Relaxed point defects in Ti2V2C3 (C2/m)

Each is one defect in a periodic cell, named by the atoms that it adds and removes. Nearby atoms may have rearranged, and its site needn't be the most stable one. Unless it was free, the lattice is the bulk crystal's, which may come from another functional.

Se in place of one C atom (C29SeTi20V20), relaxed in PBEsol:
70
Lattice="-3.7697 7.4967 -4.9432 -3.7697 -7.4967 -4.9432 -9.9791 0 -0.0228" pbc="T T T"
Ti -13.86 0 -9.249
C -15.268 -1.522 -8.636
C -10.362 0 -8.627
C -15.268 1.522 -8.636
V -11.59 -1.501 -8.135
V -11.59 1.501 -8.135
V -6.407 0 -7.982
V -14.741 -4.495 -6.716
V -9.733 -2.983 -6.709
V -14.696 -1.523 -6.701
V -9.755 0 -6.709
V -14.696 1.523 -6.701
V -9.733 2.983 -6.709
V -14.741 4.495 -6.716
C -10.915 -4.457 -6.228
C -5.971 -2.998 -6.208
C -10.968 -1.495 -6.222
C -10.968 1.495 -6.222
C -5.971 2.998 -6.208
C -10.915 4.457 -6.228
C -5.92 0 -6.137
Ti -12.239 -5.872 -5.65
Ti -12.239 5.872 -5.65
Ti -7.424 -4.476 -5.616
Ti -12.389 -2.995 -5.619
Ti -7.389 -1.492 -5.593
Ti -12.408 0 -5.639
Ti -7.389 1.492 -5.593
Ti -12.389 2.995 -5.619
Ti -7.424 4.476 -5.616
C -8.759 -5.986 -4.955
C -8.759 -2.971 -4.955
C -8.759 0 -4.955
C -8.759 2.971 -4.955
C -8.759 5.986 -4.955
C -3.77 -4.499 -4.943
C -3.77 -1.508 -4.943
C -3.77 1.508 -4.943
C -3.77 4.499 -4.943
Ti -5.279 -5.872 -4.259
Ti -10.095 -4.476 -4.293
Ti -5.13 -2.995 -4.291
Ti -10.13 -1.492 -4.317
Ti -5.111 0 -4.27
Ti -10.13 1.492 -4.317
Ti -5.13 2.995 -4.291
Ti -10.095 4.476 -4.293
Ti -5.279 5.872 -4.259
C -11.599 0 -3.772
C -6.604 -4.457 -3.682
C -11.548 -2.998 -3.702
C -6.551 -1.495 -3.688
C -6.551 1.495 -3.688
C -11.548 2.998 -3.702
C -6.604 4.457 -3.682
V -2.778 -4.495 -3.194
V -7.786 -2.983 -3.2
V -2.822 -1.523 -3.209
V -7.763 0 -3.201
V -2.822 1.523 -3.209
V -7.786 2.983 -3.2
V -2.778 4.495 -3.194
V -11.112 0 -1.928
V -5.928 -1.501 -1.775
V -5.928 1.501 -1.775
C -2.25 -1.522 -1.274
C -7.156 0 -1.282
C -2.25 1.522 -1.274
Ti -3.659 0 -0.66
Se 0 0 0
